Relaxed structures from a DFT study of a free-standing (011) film of 5 cation layers cut from monoclinic (P21/c) HfO2; bare

They can include metastable forms, forms that only their symmetry keeps from distorting, and reference structures, such as a clean host or a free molecule. Many lattices were held, and may come from another functional. Learned potentials proposed many of the starting structures, and made any amorphous part.

A film (10 Hf and 20 O atoms), relaxed in r2SCAN+rVV10:
30
Lattice="5.0868 0 0 0.8486 7.3276 0 0 0 22.6" pbc="T T F"
O 4.209 1.5 6.998
O 5.348 5.133 7.384
Hf 4.678 3.262 7.794
Hf 5.519 7.105 7.918
O 1.296 0.709 8.16
O 2.887 3.805 8.197
O 3.523 0.073 9.542
O 0.477 2.945 9.628
O 1.481 6.272 9.841
Hf 2.133 4.327 9.938
Hf 1.739 0.922 10.064
O 3.9 4.857 10.715
O 2.824 2.516 10.775
Hf 5.042 6.431 11.3
O 0.156 1.063 11.569
Hf 4.619 3.082 11.657
O 1.054 4.575 11.832
O 3.261 7.279 11.905
O 3.469 3.696 13.217
O 5.645 6.508 13.341
Hf 1.277 0.674 13.46
O 0.676 2.667 13.513
Hf 1.756 4.53 14.004
O 2.999 1.217 14.297
O 2.764 6.261 14.557
Hf 4.182 2.813 14.974
Hf 4.672 6.752 15.029
O 5.156 4.754 15.276
O 5.121 0.93 15.483
O 2.523 3.6 15.602

A film (10 Hf and 20 O atoms), relaxed in r2SCAN+rVV10:
30
Lattice="5.0868 0 0 0.8486 7.3276 0 0 0 22.7" pbc="T T F"
O 4.144 1.147 7.01
O 0.58 4.801 7.748
Hf 4.931 2.826 7.914
Hf 5.574 6.9 8.067
O 1.099 0.959 8.33
O 3.169 3.486 8.373
O 4.326 7.277 9.574
O 0.577 2.876 9.841
Hf 2.192 4.274 9.905
O 1.564 6.275 9.898
Hf 1.778 0.936 10.233
O 3.916 4.826 10.809
O 2.88 2.49 10.908
Hf 5.082 6.376 11.38
O 0.183 1.014 11.675
Hf 4.67 3.078 11.758
O 1.119 4.574 11.884
O 3.321 7.259 12.016
O 3.521 3.7 13.323
O 5.681 6.463 13.432
Hf 1.309 0.65 13.575
O 0.723 2.655 13.595
Hf 1.794 4.514 14.08
O 3.034 1.198 14.401
O 2.803 6.239 14.656
Hf 4.219 2.805 15.066
Hf 4.712 6.724 15.118
O 5.2 4.733 15.378
O 5.178 0.905 15.542
O 2.558 3.583 15.69
